Relaxed structures from a DFT study of the aqueous cleavage of the Si-Cl bond of SiCl(OH)2-Cl by water (helped by HF); 3 further explicit waters

They can include metastable forms and fragments. Learned potentials proposed many of the starting structures.

The reactants' complex (2 Cl, 1 F, 11 H, 6 O and 1 Si atoms, singlet), relaxed in B3LYP-D4 in a continuum of water:
21
pbc="F F F"
O 0.246 -0.632 -2.197
Si -1.052 0.305 -2.022
O -1.681 0.372 -0.537
Cl -0.635 2.261 -2.534
Cl -2.44 -0.418 -3.366
O -1.907 -1.827 0.8
F 0.366 -1.843 2.238
O 2.476 -0.09 -0.83
O 1.456 0.2 1.712
O -0.552 1.963 1.455
H 1.087 -0.43 -1.698
H -1.805 -0.49 -0.007
H -1.109 -1.881 1.377
H -2.666 -1.832 1.404
H 0.86 -0.928 1.999
H 3.134 -0.802 -0.894
H 2.927 0.703 -1.163
H 1.862 0.119 0.814
H -0.293 2.827 1.098
H -1.029 1.515 0.721
H 0.755 0.907 1.629

The products' complex (2 Cl, 1 F, 11 H, 6 O and 1 Si atoms, singlet), relaxed in B3LYP-D4 in a continuum of water:
21
pbc="F F F"
O 0.684 -2.102 0.158
Si -0.737 -1.982 0.991
O -0.505 -0.877 2.146
Cl -1.098 -3.786 1.916
Cl -2.122 1.076 -1.269
O -2 -1.719 0.012
F 1.699 2.011 0.937
O -0.672 1.739 1.347
O 0.611 0.624 -2.661
O 2.037 -0.002 -0.711
H 0.76 -2.76 -0.554
H -0.606 0.085 1.942
H -1.188 1.663 0.497
H -2.075 -0.84 -0.448
H 1.977 0.742 -0.05
H 0.701 1.953 1.119
H -1.106 2.423 1.884
H -0.286 0.818 -2.283
H 0.895 1.443 -3.099
H 1.462 0.289 -1.555
H 1.57 -0.8 -0.317

An intermediate (2 Cl, 1 F, 11 H, 6 O and 1 Si atoms, singlet), relaxed in B3LYP-D4 in a continuum of water:
21
pbc="F F F"
O -0.068 -0.941 1.416
Si -1 0.419 1.613
O -2.561 0.525 1.095
Cl -0.053 2.087 2.481
Cl -1.697 -0.339 3.68
O 1.856 -1.305 -0.475
F 0.679 -1.973 -2.443
O -1.368 -0.239 -2.087
O -0.507 1.01 -0.033
O 2.045 1.454 -0.596
H -0.065 -1.556 2.167
H -3.226 0.241 1.74
H 1.174 -1.257 0.242
H 2.118 -0.364 -0.597
H 1.213 -1.69 -1.585
H -2.191 -0.719 -1.901
H -0.697 -0.931 -2.289
H -0.879 0.5 -0.849
H 0.455 1.224 -0.216
H 2.574 1.925 0.069
H 2.197 1.927 -1.431
